Relaxed structures from a DFT study of an adlayer of cod on Pt(111)

They can include metastable forms and reference structures, such as a clean host or a free molecule. Learned potentials proposed many of the starting structures, and made any amorphous part.

A slab (C40H60Pt100), relaxed in rev-vdW-DF2 with the first 50 atoms held:
200
Lattice="13.9799 0 0 -6.99 12.107 0 0 0 27.5" pbc="T T F"
Pt 0 0 6
Pt 2.796 0 6
Pt 5.592 0 6
Pt 8.388 0 6
Pt 11.184 0 6
Pt -1.398 2.421 6
Pt 1.398 2.421 6
Pt 4.194 2.421 6
Pt 6.99 2.421 6
Pt 9.786 2.421 6
Pt -2.796 4.843 6
Pt 0 4.843 6
Pt 2.796 4.843 6
Pt 5.592 4.843 6
Pt 8.388 4.843 6
Pt -4.194 7.264 6
Pt -1.398 7.264 6
Pt 1.398 7.264 6
Pt 4.194 7.264 6
Pt 6.99 7.264 6
Pt -5.592 9.686 6
Pt -2.796 9.686 6
Pt 0 9.686 6
Pt 2.796 9.686 6
Pt 5.592 9.686 6
Pt 0 1.614 8.283
Pt 2.796 1.614 8.283
Pt 5.592 1.614 8.283
Pt 8.388 1.614 8.283
Pt 11.184 1.614 8.283
Pt -1.398 4.036 8.283
Pt 1.398 4.036 8.283
Pt 4.194 4.036 8.283
Pt 6.99 4.036 8.283
Pt 9.786 4.036 8.283
Pt -2.796 6.457 8.283
Pt 0 6.457 8.283
Pt 2.796 6.457 8.283
Pt 5.592 6.457 8.283
Pt 8.388 6.457 8.283
Pt -4.194 8.878 8.283
Pt -1.398 8.878 8.283
Pt 1.398 8.878 8.283
Pt 4.194 8.878 8.283
Pt 6.99 8.878 8.283
Pt -5.592 11.3 8.283
Pt -2.796 11.3 8.283
Pt 0 11.3 8.283
Pt 2.796 11.3 8.283
Pt 5.592 11.3 8.283
Pt 1.375 0.779 10.546
Pt 4.194 0.792 10.54
Pt -0.003 3.23 10.507
Pt 2.803 3.241 10.544
Pt 11.171 3.223 10.546
Pt 9.768 5.642 10.541
Pt -1.376 5.675 10.539
Pt 5.595 8.062 10.509
Pt 8.41 8.056 10.52
Pt 1.404 10.506 10.521
Pt 4.194 10.527 10.55
Pt 7.005 10.492 10.546
Pt 6.968 0.785 10.575
Pt 9.82 0.831 10.634
Pt 12.589 0.796 10.562
Pt 5.603 3.231 10.559
Pt 8.4 3.199 10.567
Pt 1.458 5.648 10.602
Pt 4.222 5.634 10.564
Pt 6.997 5.601 10.609
Pt 0.027 8.049 10.57
Pt -2.727 8.074 10.627
Pt 2.785 8.061 10.559
Pt -4.151 10.454 10.554
Pt -1.386 10.49 10.56
Pt 8.414 0.002 12.832
Pt -1.391 2.439 12.798
Pt 1.41 2.399 12.79
Pt 4.194 2.367 12.791
Pt 6.968 2.391 12.814
Pt 0.06 4.789 12.783
Pt -2.748 4.854 12.763
Pt -4.143 7.266 12.809
Pt 4.204 7.285 12.801
Pt 7.026 7.255 12.798
Pt 5.606 9.642 12.784
Pt 0.035 9.698 12.794
Pt 2.819 9.703 12.799
Pt 8.4 9.66 12.807
Pt -4.247 12.095 12.786
Pt 11.232 0.015 13.025
Pt 9.775 2.466 13.04
Pt 2.86 4.811 13.013
Pt 8.403 4.833 12.97
Pt 5.587 4.854 13.007
Pt 1.412 7.284 13
Pt -2.762 9.687 13.003
Pt -1.433 12.073 13.009
Pt 6.968 12.088 12.988
Pt -1.321 7.211 13.06
C 9.544 3.158 15.038
C 8.683 4.393 15.011
C 3.5 4.749 15.035
C 4.996 4.868 15.03
C 0.855 7.221 15.03
C -2.507 10.22 15.027
C -1.996 11.632 15.017
C 6.401 11.978 15.017
C 4.902 12.098 15.04
H -0.526 4.809 15.143
C -0.626 6.979 15.055
H 4.166 0.228 15.21
H 10.582 3.402 15.318
H 7.656 4.146 15.329
H 1.381 6.298 15.316
H 5.125 7.011 15.329
H 6.712 10.954 15.281
H 11.595 1.001 15.372
H 8.016 1.705 15.429
H -0.007 1.919 15.434
H 5.464 3.934 15.386
H 3.056 5.689 15.398
H 10.213 5.864 15.426
H -1.714 9.528 15.35
H 3.466 2.632 15.49
H 8.58 6.499 15.476
H -1.167 7.807 15.538
H -4.206 8.966 15.476
H 4.515 10.021 15.502
H -4.561 10.701 15.53
H 0.136 11.549 15.465
H 1.878 3.411 15.553
H 2.403 8.629 15.566
H 3.077 11.053 15.55
H -2.054 5.479 15.722
C -0.97 5.65 15.721
H 6.606 6.138 15.729
H 0.766 9.291 15.666
H 1.253 0.716 15.765
C 0.169 0.908 15.842
C 2.942 3.557 15.802
C 9.191 5.624 15.756
C 5.511 6.084 15.795
C -3.801 9.943 15.793
C 4.148 11.018 15.812
H 6.303 0.935 15.949
H 9.633 1.157 15.861
C 8.966 2.029 15.88
C 1.369 8.386 15.863
C -0.795 11.947 15.907
H 0.669 5.432 17.123
C -0.422 5.571 17.171
C -0.267 0.898 17.335
C 8.696 2.457 17.348
C 3.051 3.735 17.343
C 9.138 5.493 17.303
C 5.067 6.069 17.287
H 3.996 6.326 17.333
C -3.611 9.892 17.334
H -0.927 10.286 17.287
C -0.934 11.385 17.342
H 12.713 1.36 17.407
H 7.81 3.112 17.363
C 1.382 8.058 17.386
C 4.275 11.169 17.353
H 1.992 7.146 17.523
H 10.996 0.098 17.624
H -0.833 4.663 17.644
H 2.55 4.682 17.612
H 8.096 5.264 17.583
H -2.789 9.188 17.554
H 9.359 6.49 17.72
H 2.457 2.931 17.808
H 5.609 6.872 17.815
H -4.525 9.446 17.761
H 3.514 10.519 17.815
H 0.423 1.546 17.9
H 8.435 1.555 17.928
C 4.436 3.718 17.932
C 10.07 4.484 17.919
H 1.929 8.869 17.894
C 5.628 10.813 17.904
C 6.697 11.622 17.918
H -0.039 11.683 17.916
C 9.867 3.159 17.968
C 5.298 4.745 17.952
C -0.735 6.79 17.986
C -3.357 11.222 17.989
C -2.181 11.862 18.02
C 0.045 7.879 18.058
H 5.742 9.795 18.293
H -6.342 11.232 18.317
H 10.632 2.532 18.441
H 4.751 2.781 18.4
H 6.266 4.592 18.44
H 10.987 4.877 18.365
H 4.864 0.725 18.523
H -1.692 6.804 18.52
H -4.215 11.706 18.468
H -0.306 8.717 18.668

A slab (C48H72Pt100), relaxed in rev-vdW-DF2 with the first 50 atoms held:
220
Lattice="13.9799 0 0 -6.99 12.107 0 0 0 27.5" pbc="T T F"
Pt 0 0 6
Pt 2.796 0 6
Pt 5.592 0 6
Pt 8.388 0 6
Pt 11.184 0 6
Pt -1.398 2.421 6
Pt 1.398 2.421 6
Pt 4.194 2.421 6
Pt 6.99 2.421 6
Pt 9.786 2.421 6
Pt -2.796 4.843 6
Pt 0 4.843 6
Pt 2.796 4.843 6
Pt 5.592 4.843 6
Pt 8.388 4.843 6
Pt -4.194 7.264 6
Pt -1.398 7.264 6
Pt 1.398 7.264 6
Pt 4.194 7.264 6
Pt 6.99 7.264 6
Pt -5.592 9.686 6
Pt -2.796 9.686 6
Pt 0 9.686 6
Pt 2.796 9.686 6
Pt 5.592 9.686 6
Pt 0 1.614 8.283
Pt 2.796 1.614 8.283
Pt 5.592 1.614 8.283
Pt 8.388 1.614 8.283
Pt 11.184 1.614 8.283
Pt -1.398 4.036 8.283
Pt 1.398 4.036 8.283
Pt 4.194 4.036 8.283
Pt 6.99 4.036 8.283
Pt 9.786 4.036 8.283
Pt -2.796 6.457 8.283
Pt 0 6.457 8.283
Pt 2.796 6.457 8.283
Pt 5.592 6.457 8.283
Pt 8.388 6.457 8.283
Pt -4.194 8.878 8.283
Pt -1.398 8.878 8.283
Pt 1.398 8.878 8.283
Pt 4.194 8.878 8.283
Pt 6.99 8.878 8.283
Pt -5.592 11.3 8.283
Pt -2.796 11.3 8.283
Pt 0 11.3 8.283
Pt 2.796 11.3 8.283
Pt 5.592 11.3 8.283
Pt 6.961 0.81 10.539
Pt 9.791 0.822 10.494
Pt 12.594 0.86 10.533
Pt 8.341 3.213 10.55
Pt 6.964 5.636 10.534
Pt 9.797 5.656 10.548
Pt -2.751 8.04 10.548
Pt 5.596 8.056 10.504
Pt -4.18 10.498 10.549
Pt -1.378 10.511 10.543
Pt 1.414 10.46 10.521
Pt 4.179 10.47 10.531
Pt 7.014 10.484 10.525
Pt 1.433 0.806 10.553
Pt 4.179 0.777 10.604
Pt 5.589 3.22 10.603
Pt 0.019 3.252 10.575
Pt 2.802 3.259 10.561
Pt 11.192 3.282 10.576
Pt -1.359 5.606 10.642
Pt 4.17 5.624 10.564
Pt 0.033 8.009 10.557
Pt 2.774 8.03 10.556
Pt 8.445 8.078 10.581
Pt 1.402 5.628 10.774
Pt 1.427 12.054 12.72
Pt 13.94 0.018 12.776
Pt 1.422 2.366 12.792
Pt 4.175 2.368 12.802
Pt 9.764 2.44 12.756
Pt 8.337 4.841 12.772
Pt -1.294 7.214 12.837
Pt 4.228 7.276 12.772
Pt 7.025 7.287 12.777
Pt -2.742 9.679 12.765
Pt -0.002 9.653 12.778
Pt 5.601 9.692 12.767
Pt 4.196 12.105 12.757
Pt 12.51 2.471 12.929
Pt -5.593 9.71 12.921
Pt 2.811 9.674 12.927
Pt 6.982 2.342 13.03
Pt 5.604 4.874 12.955
Pt 11.075 4.916 13.034
Pt -4.146 7.314 12.956
Pt -1.376 12.097 12.999
Pt 2.885 4.809 13.14
Pt 1.471 7.282 13.133
Pt -4.236 12.045 13.085
Pt 0.05 4.715 13.222
H 8.705 0.361 14.821
C 5.91 0.49 15.044
C 6.939 1.585 15.049
C -1.383 2.817 15.006
C 5.196 4.971 15.004
C 10.556 5.507 15.028
C -3.815 6.948 15
C 2.504 9.4 14.986
C -5.389 10.073 14.985
H 0.737 2.895 15.064
C -0.114 3.603 15.091
C 3.711 4.766 15.109
C 1.928 8.02 15.09
C -4.506 11.284 15.074
H 13.114 0.717 15.206
H 9.017 2.036 15.214
H -1.822 7.726 15.219
H -4.827 9.167 15.231
H 6.652 9.246 15.201
H 1.729 10.144 15.219
H -3.463 10.968 15.244
H 4.918 0.889 15.313
H 11.74 3.438 15.277
H 5.722 4.064 15.33
H 4.634 9.209 15.277
H 8.529 4.824 15.377
H 5.293 7.107 15.392
H 9.146 7.09 15.396
H 2.709 7.305 15.391
H -1.372 10.495 15.425
H 11.418 1.102 15.453
C 8.349 1.202 15.47
H 3.975 2.679 15.513
H -2.417 5.383 15.453
H 3.209 5.645 15.543
H 6.588 2.479 15.59
H 9.763 3.58 15.596
H 6.835 6.259 15.588
H 6.691 10.947 15.642
C 12.441 1.455 15.678
H 2.315 3.229 15.718
H 0.116 7.033 15.696
C -2.802 7.827 15.721
H -3.062 8.895 15.655
C 7.258 10.008 15.716
H 3.979 10.782 15.723
H 0.264 11.038 15.705
C 9.55 4.644 15.768
C 5.749 6.171 15.763
H 0.059 8.783 15.848
C 3.778 9.697 15.768
C -0.783 11.331 15.839
H 1.064 0.561 15.943
H 2.727 1.128 15.92
C 3.357 3.514 15.891
H 1.043 5.137 16.024
C 0.706 7.905 15.995
C 2.105 0.243 16.087
C 0.098 4.606 16.216
H -0.697 5.365 16.204
C 8.625 0.752 16.937
H 1.79 11.77 16.934
H 9.592 1.188 17.234
C 12.686 1.409 17.205
C -2.636 7.424 17.216
H 3.747 8.106 17.223
C 3.75 9.206 17.238
C 7.413 9.55 17.2
C 9.611 4.858 17.307
C 5.468 6.041 17.288
H -2.085 6.469 17.263
H 8.405 9.081 17.295
C -1.15 11.441 17.329
H -0.208 1.367 17.368
C 3.559 3.672 17.424
H 6.692 8.743 17.391
H -2.241 11.555 17.387
H 4.394 6.22 17.46
C 1.072 7.754 17.498
H -4.121 10.873 17.497
H 12.294 0.447 17.572
H 0.799 3.088 17.607
C 0.167 3.991 17.643
H 10.639 4.609 17.602
H 1.899 7.024 17.58
C -4.657 11.838 17.557
H 3.054 4.601 17.743
H -2.004 8.181 17.708
H 4.697 9.512 17.707
H 8.968 4.084 17.759
C 5.83 4.699 17.843
H 6.01 6.841 17.816
H -0.946 10.462 17.804
H 3.021 2.846 17.918
C 4.988 3.658 17.882
C 9.253 6.193 17.907
C -3.942 7.282 17.941
C 7.602 1.072 17.987
C 12.132 2.537 18.014
H 0.212 7.299 18.014
H 3.01 0.431 18.069
C 2.603 9.685 18.074
C 6.441 0.428 18.164
H 5.369 2.7 18.237
C -1.175 3.675 18.23
H 6.86 4.546 18.177
C 1.435 9.038 18.194
C 7.255 10.613 18.246
H 0.688 4.714 18.29
H 8.292 6.253 18.429
C -5.881 11.639 18.401
H 11.136 2.417 18.453
H -4.295 8.156 18.495
H 2.739 10.621 18.625
H 7.848 1.875 18.693
H -1.631 4.457 18.848
H 0.668 9.48 18.837
H 6.384 10.547 18.908
H 5.83 0.723 19.025
H 0.906 0.274 19.18

A slab (C48H72Pt100), relaxed in rev-vdW-DF2 with the first 50 atoms held:
220
Lattice="13.9799 0 0 -6.99 12.107 0 0 0 27.5" pbc="T T F"
Pt 0 0 6
Pt 2.796 0 6
Pt 5.592 0 6
Pt 8.388 0 6
Pt 11.184 0 6
Pt -1.398 2.421 6
Pt 1.398 2.421 6
Pt 4.194 2.421 6
Pt 6.99 2.421 6
Pt 9.786 2.421 6
Pt -2.796 4.843 6
Pt 0 4.843 6
Pt 2.796 4.843 6
Pt 5.592 4.843 6
Pt 8.388 4.843 6
Pt -4.194 7.264 6
Pt -1.398 7.264 6
Pt 1.398 7.264 6
Pt 4.194 7.264 6
Pt 6.99 7.264 6
Pt -5.592 9.686 6
Pt -2.796 9.686 6
Pt 0 9.686 6
Pt 2.796 9.686 6
Pt 5.592 9.686 6
Pt 0 1.614 8.283
Pt 2.796 1.614 8.283
Pt 5.592 1.614 8.283
Pt 8.388 1.614 8.283
Pt 11.184 1.614 8.283
Pt -1.398 4.036 8.283
Pt 1.398 4.036 8.283
Pt 4.194 4.036 8.283
Pt 6.99 4.036 8.283
Pt 9.786 4.036 8.283
Pt -2.796 6.457 8.283
Pt 0 6.457 8.283
Pt 2.796 6.457 8.283
Pt 5.592 6.457 8.283
Pt 8.388 6.457 8.283
Pt -4.194 8.878 8.283
Pt -1.398 8.878 8.283
Pt 1.398 8.878 8.283
Pt 4.194 8.878 8.283
Pt 6.99 8.878 8.283
Pt -5.592 11.3 8.283
Pt -2.796 11.3 8.283
Pt 0 11.3 8.283
Pt 2.796 11.3 8.283
Pt 5.592 11.3 8.283
Pt 1.426 0.81 10.541
Pt 6.967 0.813 10.538
Pt 9.791 0.823 10.498
Pt 12.588 0.863 10.534
Pt 6.964 5.638 10.536
Pt 9.795 5.652 10.548
Pt -2.748 8.031 10.544
Pt 5.593 8.056 10.506
Pt -4.183 10.486 10.536
Pt -1.378 10.51 10.536
Pt 1.415 10.464 10.523
Pt 4.18 10.471 10.536
Pt 7.013 10.478 10.528
Pt 4.179 0.787 10.587
Pt 5.594 3.225 10.6
Pt 8.343 3.211 10.557
Pt 0.01 3.256 10.576
Pt 2.799 3.267 10.56
Pt 11.188 3.279 10.586
Pt -1.358 5.603 10.643
Pt 4.168 5.625 10.57
Pt 0.036 8.006 10.556
Pt 2.772 8.031 10.559
Pt 8.444 8.077 10.585
Pt 1.402 5.626 10.794
Pt 1.426 12.067 12.735
Pt 11.181 0 12.765
Pt 13.934 0.015 12.763
Pt 1.421 2.376 12.777
Pt 4.173 2.387 12.796
Pt 9.758 2.432 12.775
Pt 8.335 4.835 12.775
Pt -1.289 7.207 12.837
Pt 4.225 7.278 12.773
Pt 7.024 7.288 12.776
Pt -2.74 9.665 12.755
Pt 0.003 9.652 12.77
Pt 5.6 9.693 12.778
Pt -5.595 9.705 12.949
Pt 2.806 9.682 12.931
Pt 6.975 2.337 13.05
Pt 12.508 2.469 12.952
Pt 5.604 4.869 12.96
Pt 11.077 4.909 13.031
Pt -4.148 7.308 12.951
Pt -4.217 12.028 12.979
Pt -1.38 12.096 12.958
Pt 1.473 7.284 13.146
Pt 2.89 4.811 13.184
Pt 0.053 4.707 13.254
H 8.667 0.411 14.944
C 5.816 0.46 15.016
C -1.388 2.799 15.035
C 5.236 5.007 15.016
C 10.563 5.509 15.021
C -3.807 6.95 14.991
C 2.475 9.431 14.989
C -5.338 10.159 15.001
C -4.501 11.399 15.009
C 6.835 1.562 15.062
H 0.745 2.907 15.104
C -0.121 3.592 15.127
C 3.748 4.836 15.147
C 1.924 8.041 15.099
H 12.978 0.659 15.165
H -1.808 7.716 15.19
H 1.686 10.163 15.207
H 4.816 0.855 15.258
H 2.359 1.402 15.313
H 11.74 3.429 15.299
H 5.385 7.156 15.299
H -4.749 9.279 15.278
H 4.614 9.304 15.301
H 6.68 9.379 15.319
H -1.437 10.441 15.296
H -3.458 11.16 15.266
H 8.871 2.084 15.411
H 5.752 4.104 15.366
H 8.544 4.816 15.395
H -2.405 5.389 15.436
H 9.158 7.1 15.394
H 2.72 7.345 15.401
H 3.276 5.755 15.527
H 6.912 6.283 15.496
C 8.223 1.215 15.578
H 11.344 1.158 15.553
H 6.438 2.454 15.574
H 9.787 3.576 15.578
H -3.038 8.896 15.632
H 0.884 0.55 15.683
C 12.404 1.432 15.705
H 3.96 2.775 15.743
C 5.83 6.229 15.707
H 0.128 7.022 15.699
C -2.784 7.827 15.699
H 3.9 10.854 15.745
H 0.171 11.015 15.651
H 6.789 11.085 15.698
C 1.973 0.487 15.782
C 9.571 4.637 15.768
C 3.734 9.762 15.784
C 7.338 10.137 15.776
C -0.888 11.272 15.771
H 2.312 3.397 15.882
H 0.045 8.77 15.87
C 3.364 3.66 16.03
C 0.705 7.899 16.006
H 0.991 5.152 16.075
H -0.754 5.34 16.243
C 0.057 4.599 16.256
C 8.349 0.745 17.062
H 1.492 11.761 17.068
C 2.408 0.546 17.248
C 12.75 1.325 17.21
C 5.596 6.202 17.243
H -2.055 6.479 17.245
C -2.613 7.428 17.193
H 3.725 8.163 17.224
H 7.879 8.653 17.213
C 3.703 9.262 17.25
C 7.526 9.701 17.233
H 3.493 0.756 17.27
H -0.136 1.313 17.322
C 9.657 4.84 17.307
H -2.368 11.116 17.344
C -1.282 11.279 17.266
H 4.54 6.446 17.435
H 9.285 1.166 17.464
C 3.57 3.971 17.541
C 1.072 7.737 17.508
H 12.394 0.34 17.56
H 0.81 3.106 17.637
H 10.691 4.593 17.587
H 1.914 7.024 17.584
H 1.964 1.459 17.69
C 0.138 3.977 17.68
H 6.193 7.009 17.698
H -1.992 8.194 17.685
H 4.642 9.58 17.73
H 6.526 9.636 17.699
H -0.828 10.38 17.723
H 9.024 4.061 17.767
H 3.134 4.964 17.75
C 5.898 4.882 17.88
C 9.296 6.176 17.904
C -3.919 7.279 17.911
C 7.213 1.09 17.979
C 4.995 3.902 18.002
H 0.22 7.257 18.016
C 6.076 0.387 18.074
C 12.182 2.415 18.065
H 2.978 3.25 18.124
C 2.55 9.704 18.094
H 6.92 4.693 18.221
C 1.406 9.019 18.221
C -5.579 10.423 18.216
C -4.846 11.546 18.224
C -1.182 3.586 18.273
H 0.626 4.716 18.334
H 5.31 2.951 18.434
H 8.338 6.233 18.43
H -4.29 8.168 18.427
H 11.199 2.245 18.519
H 7.336 1.971 18.617
H 2.667 10.637 18.655
H 5.332 0.71 18.811
H -1.668 4.335 18.908
H 0.635 9.424 18.886
H -5.562 9.883 19.173
H -4.344 11.744 19.181

A slab (C48H72Pt100), relaxed in rev-vdW-DF2 with the first 50 atoms held:
220
Lattice="13.9799 0 0 -6.99 12.107 0 0 0 27.5" pbc="T T F"
Pt 0 0 6
Pt 2.796 0 6
Pt 5.592 0 6
Pt 8.388 0 6
Pt 11.184 0 6
Pt -1.398 2.421 6
Pt 1.398 2.421 6
Pt 4.194 2.421 6
Pt 6.99 2.421 6
Pt 9.786 2.421 6
Pt -2.796 4.843 6
Pt 0 4.843 6
Pt 2.796 4.843 6
Pt 5.592 4.843 6
Pt 8.388 4.843 6
Pt -4.194 7.264 6
Pt -1.398 7.264 6
Pt 1.398 7.264 6
Pt 4.194 7.264 6
Pt 6.99 7.264 6
Pt -5.592 9.686 6
Pt -2.796 9.686 6
Pt 0 9.686 6
Pt 2.796 9.686 6
Pt 5.592 9.686 6
Pt 0 1.614 8.283
Pt 2.796 1.614 8.283
Pt 5.592 1.614 8.283
Pt 8.388 1.614 8.283
Pt 11.184 1.614 8.283
Pt -1.398 4.036 8.283
Pt 1.398 4.036 8.283
Pt 4.194 4.036 8.283
Pt 6.99 4.036 8.283
Pt 9.786 4.036 8.283
Pt -2.796 6.457 8.283
Pt 0 6.457 8.283
Pt 2.796 6.457 8.283
Pt 5.592 6.457 8.283
Pt 8.388 6.457 8.283
Pt -4.194 8.878 8.283
Pt -1.398 8.878 8.283
Pt 1.398 8.878 8.283
Pt 4.194 8.878 8.283
Pt 6.99 8.878 8.283
Pt -5.592 11.3 8.283
Pt -2.796 11.3 8.283
Pt 0 11.3 8.283
Pt 2.796 11.3 8.283
Pt 5.592 11.3 8.283
Pt 1.383 0.794 10.53
Pt 4.192 0.845 10.519
Pt 7.005 0.824 10.518
Pt 9.811 0.771 10.524
Pt 0.013 3.216 10.509
Pt 11.181 3.219 10.529
Pt -1.42 5.632 10.542
Pt 1.433 5.649 10.542
Pt 0.013 8.067 10.545
Pt -1.391 10.475 10.531
Pt 12.589 0.744 10.6
Pt 5.61 3.225 10.577
Pt 8.356 3.225 10.6
Pt 2.844 3.252 10.605
Pt 7.039 5.64 10.569
Pt 9.781 5.648 10.55
Pt 4.218 5.66 10.568
Pt 5.57 8.042 10.571
Pt -2.792 8.091 10.55
Pt 2.824 8.087 10.643
Pt 8.383 8.116 10.573
Pt 1.393 10.44 10.594
Pt -4.18 10.474 10.585
Pt 4.17 10.457 10.565
Pt 6.99 10.477 10.576
Pt 2.847 0.024 12.741
Pt 9.768 2.366 12.746
Pt -1.398 12.08 12.721
Pt -1.377 2.391 12.784
Pt 1.419 2.437 12.796
Pt 0.005 4.822 12.791
Pt 5.669 4.83 12.8
Pt -1.397 7.221 12.794
Pt -4.183 7.304 12.789
Pt 1.377 7.277 12.809
Pt 7.005 7.262 12.809
Pt 5.571 9.634 12.809
Pt 1.356 12.08 12.754
Pt -2.763 4.823 12.922
Pt 4.191 12.045 12.928
Pt 0.016 0.014 12.999
Pt 4.242 2.432 13.011
Pt 2.785 4.848 12.963
Pt 8.487 4.847 13.03
Pt -2.78 9.68 12.998
Pt -0.045 9.663 12.988
Pt -5.613 9.751 13.048
Pt 6.981 2.364 13.078
Pt 4.172 7.197 13.076
Pt 2.78 9.698 13.161
H 1.679 0.383 14.91
H 9.714 1.449 14.97
C 4.854 2.362 15.037
H 10.857 3.427 15.001
C 10.758 4.521 14.956
C 9.309 4.874 15.023
C 2.987 5.246 15.011
C -0.659 9.669 15.022
C -2.157 9.839 15.015
C 3.83 11.71 14.969
C -6.251 11.915 14.981
C 6.274 1.9 15.053
C 3.8 6.504 15.057
C -5.892 10.463 15.063
C 2.842 10.599 15.111
H 6.359 0.803 15.156
H 9.192 7.02 15.157
H 6.25 9.348 15.184
H -2.42 10.89 15.225
H 1.814 10.986 15.239
H 4.872 3.423 15.326
H 3.584 4.381 15.311
H 5.793 5.71 15.268
H 0.919 8.269 15.3
H 4.807 11.332 15.288
H 8.759 4.003 15.374
H 3.188 7.329 15.428
H -4.855 10.383 15.414
H -0.16 10.592 15.369
H 11.384 1.587 15.528
H 1.066 4.382 15.461
H -1.198 5.002 15.476
H -0.656 7.544 15.469
H 3.748 0.567 15.554
C 10.488 0.951 15.592
H -0.419 1.488 15.598
H 2.827 2.074 15.643
H 1.11 6.142 15.646
H 7.74 6.159 15.64
C 8.836 6.132 15.717
C -0.08 8.446 15.727
H 7.68 8.489 15.735
H -3.989 8.888 15.665
H 8.204 2.336 15.837
H 7.074 3.709 15.84
C 1.692 5.222 15.813
C 5.111 6.384 15.822
H -2.577 7.878 15.751
C 7.185 9.471 15.77
C 3.811 1.623 15.866
C -2.204 5.122 15.912
H 5.608 7.364 15.863
C -2.926 8.901 15.923
C -0.133 0.507 16.016
C 7.167 2.63 16.04
H -2.352 6.198 16.039
H 2.554 8.728 16.129
H 4.229 9.277 16.118
C 3.186 9.617 16.226
H 5.928 12.078 16.212
C 9.965 0.933 17.041
H 8.997 0.405 17.051
H -1.821 3.367 17.103
H 1.369 1.522 17.174
H 4.686 4.741 17.161
C 9.255 6.312 17.202
H -3.782 6.864 17.229
C 6.779 9.799 17.231
H 5.892 10.441 17.21
H 9.763 1.977 17.323
C -2.193 4.396 17.276
C 1.946 5.003 17.333
C 4.934 5.81 17.251
C 0.078 8.597 17.272
C 0.572 0.783 17.356
C 4.049 1.697 17.399
H 2.562 4.093 17.44
C -2.75 9.304 17.423
H 1.092 8.272 17.531
H 0.033 9.676 17.511
H -2.066 10.167 17.453
C 6.902 2.437 17.564
H 4.29 2.739 17.666
H 8.507 6.969 17.68
H 6.452 8.854 17.7
C 2.938 10.132 17.678
H 1.929 10.576 17.702
H 0.974 4.77 17.799
H 5.91 5.865 17.766
H -3.711 9.659 17.815
C 5.105 0.771 17.916
H 3.102 1.466 17.903
H 6.174 3.199 17.884
H -1.42 4.873 17.91
C 10.902 0.307 18.019
C 6.403 1.09 17.983
H -0.148 1.319 18.007
C 9.42 5.069 18.029
H 7.839 2.676 18.085
C 10.51 4.289 18.068
C 2.581 6.147 18.082
C 3.876 6.495 18.061
C 7.825 10.439 18.095
C -5.839 11.742 18.139
C -0.885 7.87 18.165
C -2.173 8.217 18.278
H 2.893 9.24 18.321
C 3.913 11.101 18.281
H -2.219 11.895 18.255
H 7.121 0.358 18.367
H 11.633 0.956 18.515
H 8.586 4.802 18.687
H 1.91 6.737 18.714
H 4.193 7.36 18.655
H 10.498 3.459 18.785
H -0.491 7.052 18.777
H -5.613 9.773 18.775
H -5.07 12.033 18.864
H -2.819 7.689 18.984
H 4.634 10.705 19.002
